Relaxed structures from a DFT study of interstitial H near the interface of Al2O3 on GaN(0001)

They can include metastable forms and reference structures, such as a clean host or a free molecule. Learned potentials proposed many of the starting structures, and made any amorphous part.

A periodic cell (Al52Ga75H5N75O79, net moment 1 μB), relaxed in r2SCAN:
286
Lattice="11.4785 0 0 -0.4415 11.47 0 -0.3313 -0.3754 23.6772" pbc="T T T"
N 7.863 5.501 0.034
N 0.796 10.091 0.031
N 8.742 2.46 0.105
N 2.527 4.009 0.077
N 10.955 4.79 0.12
N 6.966 8.557 0.148
N 6.542 0.175 0.226
N 0.339 1.691 0.185
N 4.751 6.268 0.165
N 1.687 7.066 0.247
N 3.908 9.368 0.186
N 10.047 7.836 0.287
N 9.157 10.891 0.28
Ga 5.163 1.487 0.668
Ga 2.161 2.197 0.697
Ga 7.356 3.742 0.669
Ga 4.315 4.471 0.747
Ga 2.547 10.63 0.739
Ga 8.302 0.735 0.845
Ga 10.476 3.012 0.763
Ga 1.226 5.247 0.797
Ga 9.577 6.008 0.799
Ga 6.558 6.753 0.769
Ga 3.484 7.576 0.814
Ga 0.344 8.361 0.829
Ga 5.672 9.831 0.823
Ga 10.969 11.34 0.792
Ga 8.687 9.086 0.883
N 5.189 1.446 2.657
N 2.115 2.205 2.667
N 10.504 2.976 2.714
N 7.397 3.733 2.668
N 4.31 4.494 2.708
N 1.23 5.268 2.737
N 9.614 6.019 2.748
N 6.533 6.791 2.729
N 2.543 10.624 2.703
N 10.957 11.377 2.734
N 8.291 0.694 2.771
N 3.44 7.566 2.751
N 0.356 8.335 2.763
N 8.726 9.094 2.805
N 5.652 9.858 2.759
Ga 3.437 0.938 3.334
Ga 5.643 3.219 3.329
Ga 6.511 0.189 3.364
Ga 0.356 1.7 3.35
Ga 8.727 2.488 3.361
Ga 2.552 3.98 3.352
Ga 10.944 4.754 3.379
Ga 7.843 5.502 3.358
Ga 4.765 6.276 3.355
Ga 1.676 7.049 3.388
Ga 10.061 7.806 3.388
Ga 6.959 8.571 3.403
Ga 3.872 9.36 3.368
Ga 0.798 10.116 3.399
Ga 9.183 10.888 3.395
N 6.521 0.182 5.313
N 3.43 0.934 5.292
N 0.35 1.694 5.307
N 8.736 2.47 5.316
N 5.644 3.225 5.29
N 2.543 3.985 5.31
N 10.945 4.751 5.331
N 7.852 5.517 5.31
N 4.762 6.291 5.309
N 1.667 7.047 5.334
N 10.065 7.808 5.338
N 6.97 8.588 5.345
N 3.87 9.357 5.319
N 0.786 10.108 5.343
N 9.189 10.883 5.343
Ga 5.189 1.448 5.945
Ga 7.407 3.738 5.949
Ga 4.316 4.5 5.924
Ga 6.533 6.795 5.949
Ga 3.435 7.568 5.948
Ga -0.084 -0.08 5.991
Ga 8.291 0.682 5.958
Ga 2.11 2.2 5.956
Ga 10.506 2.963 5.959
Ga 1.228 5.264 5.974
Ga 9.614 6.023 5.965
Ga 0.347 8.323 5.985
Ga 8.749 9.093 5.972
Ga 5.637 9.87 5.956
Ga 2.548 10.63 5.971
N -0.07 -0.089 7.949
N 8.294 0.666 7.911
N 5.181 1.45 7.892
N 2.118 2.186 7.909
N 10.495 2.946 7.911
N 7.412 3.741 7.899
N 4.313 4.511 7.869
N 1.224 5.276 7.939
N 9.612 6.019 7.916
N 6.544 6.813 7.893
N 3.431 7.575 7.897
N 0.348 8.317 7.939
N 8.769 9.091 7.922
N 5.634 9.881 7.903
N 2.537 10.626 7.92
Ga 8.73 2.449 8.537
Ga 5.634 3.234 8.503
Ga 2.569 3.976 8.539
Ga 4.77 6.3 8.486
Ga 6.981 8.617 8.512
Ga 3.867 9.362 8.538
Ga 6.515 0.201 8.553
Ga 3.431 0.926 8.578
Ga 0.353 1.681 8.623
Ga 10.911 4.741 8.576
Ga 7.846 5.528 8.557
Ga 1.68 7.062 8.57
Ga 10.069 7.787 8.584
Ga 0.792 10.087 8.612
Ga 9.198 10.881 8.576
H 0.762 3.417 9.454
N 5.639 3.255 10.43
N 4.784 6.326 10.409
N 6.989 8.669 10.444
N 6.49 0.251 10.501
N 3.403 0.926 10.536
N 8.745 2.453 10.477
N 2.624 3.981 10.521
N 7.812 5.537 10.52
N 10.069 7.757 10.54
N 3.855 9.376 10.479
N 9.217 10.885 10.524
N 10.863 4.758 10.574
N 1.699 7.029 10.556
N 0.804 10.016 10.577
N 0.343 1.614 10.653
Ga 7.399 3.72 11.049
Ga 1.229 5.218 11.01
Ga 4.397 4.564 11.075
Ga 6.511 6.875 11.067
Ga 3.49 7.589 11.085
Ga 8.771 9.111 11.09
Ga 5.633 9.925 11.059
Ga 8.282 0.669 11.176
Ga 5.151 1.523 11.166
Ga 2.131 2.21 11.214
Ga 10.475 2.927 11.153
Ga 2.539 10.613 11.205
Ga 9.526 6.032 11.283
Ga 0.34 8.235 11.251
Ga -0.514 11.255 11.307
H 8.317 0.616 12.71
O 1.11 5.031 12.84
O 6.578 7.395 12.832
O 4.799 1.937 12.943
O 7.322 3.372 12.874
O 4.785 4.785 12.92
O 3.877 7.511 12.888
O 9.072 8.966 12.921
O 5.333 10.004 12.875
O 1.84 2.458 13.051
O 10.397 3.007 13.089
O 9.024 6.139 13.14
O -0.249 10.7 13.1
O 2.556 10.843 13.089
O 0.225 7.854 13.162
Al 5.609 3.311 13.743
Al 8.133 7.681 13.661
Al 0.512 3.594 13.794
Al 5.29 8.391 13.805
Al 8.729 2.908 13.889
Al 4.03 6.071 13.918
Al 0.842 6.383 13.939
Al 4.167 10.908 13.936
Al 10.568 9.198 14.073
Al 1.133 11.139 14.304
Al 2.844 2.406 14.532
O 8.655 1.335 14.752
O -0.288 5.24 14.827
O 2.43 6.202 14.764
Al 9.34 5.745 14.915
O 6.965 8.628 14.854
O 5.538 0.475 15.013
O 4.121 3.601 14.994
O 4.247 9.43 14.97
O 5.081 6.866 15.062
O 9.654 7.632 15.104
O 3.048 0.749 15.22
O 0.42 0.789 15.17
O 6.654 2.983 15.226
O 8.978 4.024 15.187
O 0.716 9.629 15.235
O 9.442 10.248 15.219
Al 10.146 0.504 15.366
O 1.359 3.152 15.365
Al 7.026 1.18 15.592
O 7.528 5.949 15.654
Al 7.959 9.647 15.945
Al 6.5 7.325 16.126
Al 7.462 4.228 16.29
Al 4.501 0.846 16.5
Al 2.422 6.497 16.511
Al 0.625 1.976 16.634
Al -0.16 5.068 16.631
O 7.254 11.101 16.561
Al 4.346 3.968 16.724
Al 4.07 9.166 16.66
O 10.327 1.44 16.842
O 2.588 8.222 16.849
O 0.748 6.498 16.906
Al 0.979 9.109 16.893
O 9.73 5.833 16.962
Al 9.623 7.619 17.021
O 7.971 8.278 17.084
O 6.147 1.449 17.209
O 3.813 2.374 17.279
O 5.329 8.064 17.349
O 5.923 4.53 17.368
O 3.232 5.219 17.414
O 10.771 8.909 17.438
O -0.019 3.556 17.508
O 3.978 10.76 17.46
O 8.504 3.825 17.774
Al 9.565 2.466 18.025
Al 7.146 0.377 18.081
O 1.508 1.397 18.115
O 1.559 9.863 18.476
Al 9.06 5.367 18.696
O 8.494 1.198 18.76
Al 3.299 2.327 18.968
O 9.697 7.232 19.006
Al 5.072 7.684 19.063
Al 10.267 9.308 19.12
Al 1.53 -0.015 19.208
Al 5.892 4.644 19.197
O 2.132 3.683 19.344
O 5.905 10.804 19.253
O -0.632 11.025 19.312
Al 0.309 3.476 19.386
O 10.707 4.967 19.448
Al 2.928 5.325 19.373
O 4.648 6.018 19.42
O 3.747 8.819 19.425
O 8.677 10.129 19.351
Al 4.09 10.66 19.359
O 10.565 2.202 19.505
O 1.676 6.648 19.46
O 3.394 0.611 19.599
Al 9.861 0.507 19.678
O 4.805 3.278 19.668
O 7.534 5.215 19.704
Al 1.944 8.452 19.651
Al -0.194 6.673 19.816
O 6.499 8.1 19.936
Al 7.11 9.694 19.865
O 0.116 8.509 20.079
O 1.58 -0.274 21.137
O 6.731 2.09 21.337
O 0.536 3.629 21.31
O 3.045 5.139 21.301
O 3.978 10.628 21.324
O 9.321 0.633 21.411
O 3.403 2.291 21.549
O 5.805 4.776 21.528
O 2.041 8.656 21.471
Al 5.238 2.944 21.552
O 8.962 3.861 21.577
Al 7.602 5.136 21.648
O 10.786 6.323 21.557
O 7.239 9.764 21.635
Al 3.165 0.463 21.676
O 8.022 6.925 21.723
O 4.83 7.646 21.741
O 10.024 9.267 21.734
Al 0.476 9.596 21.762
Al 8.346 2.137 21.894
Al 2.234 3.648 21.867
Al 10.607 4.524 21.915
Al 6.632 8.073 21.887
Al 4.478 5.9 21.98
Al 3.666 9.009 22.009
Al 9.629 7.53 22.139
Al 8.763 10.482 22.14
H -0.014 1.294 22.84
H 6.246 -0.23 22.882
H 1.352 6.718 22.904
N 3.094 0.514 23.648
N 5.262 2.869 23.644

A periodic cell (Al52Ga75H5N75O79, charge +1), relaxed in r2SCAN:
286
Lattice="11.4785 0 0 -0.4415 11.47 0 -0.3313 -0.3754 23.6772" pbc="T T T"
N 7.858 5.505 0.03
N 0.79 10.094 0.028
N 8.739 2.463 0.101
N 2.523 4.011 0.082
N 10.953 4.793 0.115
N 6.959 8.561 0.14
N 6.537 0.181 0.223
N 0.336 1.693 0.183
N 4.746 6.272 0.155
N 1.685 7.068 0.244
N 3.902 9.374 0.182
N 10.045 7.838 0.285
N 9.152 10.892 0.28
Ga 5.159 1.491 0.666
Ga 2.157 2.199 0.7
Ga 7.354 3.744 0.663
Ga 4.312 4.477 0.745
Ga 2.542 10.635 0.736
Ga 8.299 0.739 0.84
Ga 10.476 3.015 0.757
Ga 1.222 5.251 0.796
Ga 9.576 6.009 0.793
Ga 6.553 6.757 0.76
Ga 3.482 7.58 0.81
Ga 0.343 8.362 0.823
Ga 5.669 9.836 0.816
Ga 10.965 11.343 0.788
Ga 8.683 9.086 0.876
N 5.191 1.45 2.658
N 2.12 2.208 2.67
N 10.513 2.979 2.712
N 7.401 3.735 2.664
N 4.314 4.497 2.709
N 1.237 5.269 2.738
N 9.623 6.019 2.744
N 6.536 6.793 2.721
N 3.444 7.569 2.75
N 2.548 10.631 2.702
N 10.963 11.379 2.732
N 8.294 0.697 2.768
N 0.365 8.334 2.76
N 8.731 9.093 2.799
N 5.655 9.862 2.755
Ga 3.44 0.943 3.336
Ga 0.363 1.702 3.349
Ga 8.736 2.491 3.349
Ga 5.647 3.222 3.324
Ga 7.851 5.506 3.342
Ga 4.771 6.28 3.349
Ga 6.515 0.192 3.356
Ga 2.556 3.982 3.353
Ga 10.954 4.756 3.377
Ga 1.682 7.047 3.389
Ga 10.07 7.807 3.377
Ga 6.964 8.574 3.389
Ga 3.876 9.364 3.361
Ga 0.806 10.115 3.39
Ga 9.187 10.887 3.378
N 6.532 0.186 5.311
N 3.438 0.943 5.303
N 0.365 1.694 5.314
N 8.757 2.473 5.306
N 5.657 3.23 5.292
N 2.556 3.984 5.317
N 10.968 4.754 5.336
N 7.871 5.522 5.296
N 4.774 6.295 5.307
N 1.681 7.038 5.343
N 10.084 7.809 5.33
N 6.982 8.59 5.334
N 3.879 9.363 5.317
N 0.806 10.103 5.338
N 9.2 10.88 5.328
Ga 8.31 0.684 5.933
Ga 5.201 1.451 5.94
Ga 7.429 3.744 5.922
Ga 4.326 4.506 5.918
Ga 6.552 6.796 5.928
Ga 3.447 7.574 5.941
Ga 5.65 9.869 5.938
Ga -0.071 -0.091 5.964
Ga 2.121 2.207 5.969
Ga 10.522 2.969 5.952
Ga 1.25 5.256 5.994
Ga 9.634 6.026 5.951
Ga 0.365 8.32 5.979
Ga 8.764 9.09 5.951
Ga 2.562 10.636 5.97
N -0.052 -0.111 7.922
N 8.326 0.67 7.89
N 5.197 1.454 7.901
N 2.108 2.204 7.95
N 10.533 2.959 7.917
N 7.45 3.748 7.872
N 4.328 4.521 7.872
N 9.645 6.02 7.907
N 6.575 6.812 7.874
N 3.447 7.586 7.895
N 0.379 8.31 7.94
N 8.793 9.083 7.904
N 5.655 9.876 7.891
N 2.557 10.646 7.93
N 1.262 5.244 7.987
Ga 6.551 0.192 8.503
Ga 8.756 2.455 8.511
Ga 5.673 3.255 8.451
Ga 7.879 5.532 8.533
Ga 4.799 6.32 8.456
Ga 7.008 8.613 8.487
Ga 3.885 9.374 8.531
Ga 9.218 10.867 8.546
Ga 3.432 0.949 8.594
Ga 0.343 1.661 8.552
Ga 2.611 3.957 8.589
Ga 10.939 4.747 8.569
Ga 1.707 7.052 8.575
Ga 10.097 7.786 8.571
Ga 0.818 10.082 8.603
N 5.692 3.29 10.375
N 4.843 6.39 10.381
N 7.03 8.672 10.422
N 6.58 0.215 10.467
N 8.756 2.454 10.456
N 7.863 5.54 10.504
N 10.111 7.752 10.531
N 3.879 9.4 10.479
N 9.246 10.862 10.494
N 3.474 0.947 10.562
N 0.204 1.57 10.56
N 2.719 3.986 10.592
N 10.928 4.741 10.55
N 1.737 7.018 10.566
N 0.844 10.022 10.579
H 1.144 1.852 10.803
Ga 5.314 1.508 11.016
Ga 7.435 3.735 11.028
Ga 4.502 4.657 11.032
Ga 1.281 5.198 11.024
Ga 6.575 6.891 11.047
Ga 5.67 9.903 11.04
Ga 10.459 2.961 11.135
Ga 3.519 7.61 11.079
Ga 8.803 9.096 11.074
Ga 8.354 0.658 11.153
Ga 0.379 8.231 11.249
Ga 2.569 10.639 11.218
Ga 9.579 6.026 11.271
Ga -0.511 11.211 11.293
Ga 2.944 2.408 11.719
H 8.378 0.616 12.687
O 4.638 2.157 12.707
O 7.266 3.337 12.846
O 6.622 7.384 12.815
O 4.776 4.846 12.909
O 1.094 5.042 12.85
O 3.893 7.536 12.884
O 9.096 8.976 12.907
O 5.378 9.977 12.862
O 10.363 3.018 13.064
O 9.049 6.128 13.124
O -0.239 10.738 13.092
O 2.581 10.905 13.119
O 1.837 2.488 13.19
O 0.24 7.887 13.166
Al 5.544 3.379 13.727
Al 8.174 7.68 13.657
Al 0.43 3.652 13.819
Al 5.345 8.351 13.799
Al 8.686 2.908 13.862
Al 3.997 6.103 13.924
Al 0.817 6.404 13.942
Al 4.193 10.8 13.915
Al 10.576 9.232 14.068
Al 1.107 11.221 14.325
O 8.58 1.342 14.727
Al 2.685 2.496 14.789
O -0.327 5.243 14.801
O 2.403 6.231 14.766
O 6.975 8.611 14.839
O 5.413 0.571 14.89
Al 9.317 5.736 14.921
O 4.049 3.647 14.996
O 5.092 6.855 15.048
O 4.291 9.398 14.98
O 0.331 0.864 15.139
O 9.647 7.63 15.091
O 6.576 3.013 15.202
O 8.948 4.005 15.169
O 0.697 9.706 15.241
O 9.416 10.257 15.203
O 2.906 0.813 15.323
Al 10.069 0.516 15.351
Al 6.941 1.185 15.543
O 1.202 3.25 15.466
O 7.519 5.941 15.635
Al 7.942 9.64 15.938
Al 6.501 7.317 16.129
Al 7.436 4.228 16.285
Al 4.421 0.853 16.482
Al 2.38 6.497 16.526
O 7.17 11.09 16.497
Al -0.182 4.996 16.61
Al 0.5 1.949 16.683
Al 4.347 4.005 16.736
Al 4.048 9.143 16.668
O 2.534 8.233 16.827
O 10.232 1.382 16.866
O 9.714 5.811 16.938
O 0.723 6.409 16.928
Al 0.966 9.186 16.897
Al 9.625 7.602 17.018
O 7.965 8.268 17.07
O 6.078 1.428 17.153
O 3.762 2.411 17.258
O 5.309 8.044 17.343
O 5.916 4.55 17.374
O 3.231 5.243 17.416
O 10.768 8.907 17.425
O 3.938 10.758 17.421
O -0.163 3.505 17.545
O 8.459 3.822 17.767
Al 7.097 0.371 18.039
Al 9.52 2.467 18.042
O 1.437 1.394 18.114
O 1.545 9.891 18.484
Al 9.044 5.362 18.689
O 8.43 1.189 18.75
Al 3.291 2.353 18.974
O 9.691 7.224 18.977
Al 5.054 7.684 19.066
Al 10.243 9.303 19.112
Al 1.492 0.001 19.224
Al 5.881 4.658 19.215
O 5.865 10.799 19.218
O 2.093 3.69 19.317
O 8.645 10.123 19.319
Al 4.05 10.665 19.34
O -0.666 11.019 19.319
Al 0.265 3.454 19.41
Al 2.904 5.329 19.376
O 4.628 6.021 19.432
O 3.722 8.822 19.391
O 10.506 2.185 19.532
O 10.68 4.959 19.466
O 1.662 6.655 19.457
O 3.368 0.629 19.57
Al 1.922 8.458 19.647
Al 9.808 0.489 19.667
O 4.789 3.285 19.653
O 7.526 5.223 19.704
Al -0.206 6.669 19.806
O 6.483 8.107 19.928
Al 7.078 9.709 19.858
O 0.097 8.509 20.067
O 1.561 -0.259 21.137
O 6.718 2.097 21.333
O 0.523 3.617 21.314
O 3.027 5.134 21.296
O 3.951 10.633 21.302
O 9.286 0.622 21.404
O 3.389 2.297 21.537
O 5.794 4.779 21.514
O 2.025 8.668 21.462
Al 5.228 2.947 21.557
O 8.95 3.865 21.578
Al 7.595 5.14 21.647
O 10.779 6.33 21.552
O 7.218 9.772 21.626
Al 3.149 0.47 21.677
O 8.012 6.931 21.718
O 4.813 7.655 21.73
O 10.007 9.27 21.726
Al 0.458 9.604 21.758
Al 8.336 2.138 21.887
Al 2.22 3.648 21.877
Al 10.595 4.529 21.909
Al 6.62 8.078 21.878
Al 4.463 5.905 21.968
Al 3.65 9.017 22.007
Al 9.621 7.533 22.137
Al 8.744 10.48 22.142
H -0.012 1.297 22.839
H 6.243 -0.223 22.878
H 1.349 6.718 22.901
N 3.09 0.519 23.646
N 5.255 2.873 23.641

A periodic cell (Al52Ga75H5N75O79, charge +1), relaxed in r2SCAN:
286
Lattice="11.4785 0 0 -0.4415 11.47 0 -0.3313 -0.3754 23.6772" pbc="T T T"
N 7.852 5.512 0.027
N 0.789 10.101 0.033
N 8.732 2.47 0.101
N 2.52 4.015 0.074
N 10.946 4.801 0.117
N 6.958 8.567 0.145
N 6.53 0.184 0.222
N 0.33 1.701 0.186
N 4.742 6.275 0.163
N 1.679 7.077 0.242
N 3.9 9.377 0.185
N 10.04 7.849 0.284
N 9.152 10.901 0.278
Ga 5.153 1.497 0.662
Ga 2.153 2.206 0.692
Ga 7.343 3.753 0.651
Ga 4.305 4.48 0.742
Ga 2.54 10.639 0.736
Ga 8.292 0.741 0.83
Ga 10.467 3.023 0.752
Ga 1.221 5.258 0.781
Ga 9.565 6.022 0.782
Ga 6.548 6.764 0.761
Ga 3.477 7.585 0.808
Ga 0.337 8.371 0.823
Ga 5.664 9.84 0.816
Ga 10.962 11.35 0.787
Ga 8.678 9.097 0.875
N 5.177 1.456 2.66
N 2.104 2.215 2.671
N 10.492 2.992 2.714
N 7.379 3.75 2.654
N 4.296 4.504 2.709
N 1.229 5.282 2.726
N 9.598 6.041 2.732
N 6.521 6.803 2.724
N 3.432 7.577 2.749
N 2.535 10.637 2.707
N 10.95 11.391 2.736
N 8.279 0.7 2.76
N 0.35 8.347 2.762
N 8.716 9.11 2.801
N 5.642 9.868 2.756
Ga 3.426 0.949 3.333
Ga 0.346 1.713 3.339
Ga 8.7 2.499 3.32
Ga 5.629 3.231 3.317
Ga 2.54 3.99 3.349
Ga 10.937 4.787 3.337
Ga 7.831 5.516 3.34
Ga 4.756 6.286 3.346
Ga 6.5 0.197 3.351
Ga 1.67 7.06 3.379
Ga 10.052 7.824 3.372
Ga 6.951 8.582 3.392
Ga 3.865 9.37 3.36
Ga 0.792 10.127 3.393
Ga 9.174 10.901 3.383
N 6.514 0.191 5.308
N 3.412 0.948 5.306
N 0.32 1.724 5.322
N 8.695 2.481 5.277
N 5.629 3.237 5.285
N 2.526 3.987 5.321
N 10.937 4.804 5.29
N 7.842 5.53 5.298
N 4.752 6.297 5.305
N 1.662 7.054 5.333
N 10.058 7.833 5.326
N 6.965 8.599 5.34
N 3.864 9.366 5.318
N 0.779 10.124 5.347
N 9.187 10.9 5.342
Ga 10.445 3.028 5.816
Ga 8.284 0.692 5.937
Ga 5.185 1.458 5.928
Ga 7.388 3.757 5.93
Ga 4.303 4.509 5.917
Ga 9.598 6.057 5.942
Ga 6.524 6.807 5.936
Ga 3.431 7.576 5.94
Ga 5.632 9.878 5.946
Ga 11.389 -0.064 5.98
Ga 2.088 2.206 5.96
Ga 1.218 5.274 5.968
Ga 0.341 8.33 5.968
Ga 8.741 9.109 5.961
Ga 2.545 10.634 5.967
H -0.158 2.684 7.826
N 10.411 3.137 7.801
N 8.318 0.676 7.897
N 5.202 1.457 7.882
N 7.427 3.746 7.886
N 4.306 4.506 7.867
N 9.589 6.071 7.898
N 6.538 6.817 7.884
N 3.432 7.575 7.894
N 0.352 8.286 7.929
N 8.766 9.11 7.916
N 5.641 9.886 7.896
N 2.543 10.627 7.926
N 2.095 2.181 7.955
N 1.22 5.252 7.951
N -0.497 11.335 7.96
Ga 6.535 0.199 8.542
Ga 8.721 2.446 8.531
Ga 5.646 3.246 8.494
Ga 7.84 5.54 8.548
Ga 4.771 6.3 8.482
Ga 6.981 8.617 8.507
Ga 3.882 9.357 8.538
Ga 3.495 0.914 8.585
Ga 2.574 3.979 8.561
Ga 10.896 4.863 8.583
Ga 1.694 7.045 8.571
Ga 10.058 7.816 8.585
Ga 0.828 10.006 8.62
Ga 9.192 10.878 8.589
Ga 0.659 1.329 8.876
N 5.654 3.256 10.415
N 4.793 6.32 10.404
N 7.001 8.665 10.438
N 6.515 0.245 10.487
N 3.42 0.923 10.539
N 8.773 2.452 10.456
N 2.618 3.97 10.518
N 10.891 4.746 10.54
N 7.829 5.535 10.51
N 10.082 7.754 10.538
N 3.867 9.375 10.477
N 9.235 10.884 10.533
N 1.711 7.025 10.554
N 0.816 10.012 10.586
N 0.395 1.606 10.723
Ga 7.413 3.723 11.043
Ga 1.241 5.217 11.012
Ga 10.492 2.936 11.142
Ga 4.404 4.56 11.069
Ga 6.522 6.869 11.068
Ga 3.504 7.585 11.087
Ga 8.777 9.102 11.099
Ga 5.649 9.92 11.058
Ga 8.299 0.672 11.176
Ga 5.188 1.519 11.157
Ga 2.558 10.606 11.222
Ga 2.201 2.227 11.287
Ga 9.54 6.025 11.283
Ga 0.351 8.223 11.266
Ga -0.513 11.22 11.362
H 8.338 0.637 12.707
O 1.098 5.036 12.835
O 6.596 7.389 12.828
O 4.83 1.926 12.916
O 7.332 3.368 12.859
O 4.783 4.775 12.911
O 3.892 7.506 12.885
O 9.085 8.965 12.923
O 5.349 9.999 12.87
O 1.853 2.478 13.091
O 10.401 3.008 13.067
O 9.045 6.133 13.132
O -0.238 10.695 13.125
O 2.566 10.851 13.098
O 0.237 7.854 13.165
Al 5.608 3.302 13.738
Al 8.149 7.675 13.669
Al 0.497 3.615 13.813
Al 5.307 8.382 13.808
Al 8.729 2.902 13.886
Al 4.038 6.064 13.917
Al 0.848 6.383 13.948
Al 4.185 10.896 13.932
Al 10.574 9.19 14.099
Al 1.144 11.148 14.337
Al 2.812 2.422 14.601
O 8.653 1.328 14.745
O -0.284 5.227 14.822
O 2.439 6.194 14.758
Al 9.346 5.737 14.919
O 6.972 8.624 14.851
O 5.525 0.483 15.01
O 4.12 3.6 14.994
O 4.26 9.424 14.966
O 5.093 6.859 15.056
O 9.663 7.629 15.098
O 0.41 0.796 15.179
O 3.026 0.753 15.24
O 6.659 2.983 15.213
O 8.986 4.015 15.181
O 0.718 9.628 15.244
O 9.441 10.244 15.226
Al 10.138 0.5 15.38
O 1.332 3.168 15.393
Al 7.021 1.178 15.59
O 7.538 5.946 15.636
Al 7.955 9.645 15.951
Al 6.507 7.319 16.127
Al 7.465 4.227 16.285
Al 4.497 0.845 16.505
Al 2.428 6.498 16.508
Al -0.154 5.062 16.633
O 7.248 11.102 16.56
Al 0.603 1.975 16.655
Al 4.35 3.972 16.727
Al 4.075 9.165 16.659
O 2.592 8.222 16.844
O 10.312 1.436 16.854
O 0.748 6.502 16.881
Al 0.982 9.103 16.901
O 9.734 5.828 16.952
Al 9.626 7.613 17.028
O 7.972 8.268 17.078
O 6.143 1.454 17.203
O 3.804 2.378 17.271
O 5.33 8.06 17.345
O 5.926 4.538 17.36
O 3.23 5.218 17.411
O 10.77 8.908 17.437
O -0.037 3.554 17.521
O 3.976 10.759 17.457
O 8.498 3.83 17.77
Al 9.555 2.472 18.035
Al 7.139 0.383 18.082
O 1.504 1.402 18.122
O 1.556 9.864 18.478
Al 9.056 5.369 18.696
O 8.483 1.204 18.766
Al 3.284 2.329 18.962
O 9.694 7.226 18.996
Al 5.068 7.688 19.061
Al 10.266 9.317 19.117
Al 1.527 -0.014 19.211
Al 5.886 4.65 19.193
O 2.122 3.688 19.345
O 8.673 10.132 19.346
O 5.899 10.808 19.252
O -0.636 11.031 19.309
Al 0.299 3.478 19.397
Al 2.922 5.328 19.372
O 4.642 6.022 19.417
O 3.743 8.821 19.425
Al 4.085 10.662 19.36
O 10.556 2.204 19.512
O 10.698 4.968 19.458
O 1.667 6.651 19.451
O 3.39 0.613 19.596
Al 9.854 0.51 19.679
O 4.796 3.284 19.657
O 7.528 5.221 19.7
Al 1.94 8.453 19.653
Al -0.2 6.676 19.817
O 6.494 8.106 19.934
Al 7.106 9.7 19.864
O 0.108 8.512 20.078
O 1.575 -0.27 21.137
O 6.721 2.095 21.337
O 0.529 3.632 21.314
O 3.037 5.146 21.298
O 3.972 10.633 21.325
O 9.314 0.639 21.411
O 3.397 2.296 21.546
Al 5.229 2.95 21.541
O 5.797 4.78 21.523
O 2.033 8.658 21.472
O 8.953 3.868 21.575
Al 7.594 5.144 21.639
O 10.78 6.332 21.558
O 7.234 9.77 21.634
Al 3.16 0.469 21.672
O 8.017 6.933 21.72
O 4.824 7.652 21.742
O 10.021 9.276 21.734
Al 0.469 9.602 21.76
Al 8.338 2.143 21.886
Al 2.228 3.652 21.861
Al 10.598 4.532 21.907
Al 6.626 8.08 21.882
Al 4.471 5.906 21.975
Al 3.659 9.014 22.006
Al 9.623 7.54 22.134
Al 8.758 10.489 22.137
H -0.02 1.304 22.841
H 6.23 -0.221 22.877
H 1.346 6.734 22.899
N 3.085 0.523 23.649
N 5.25 2.877 23.642
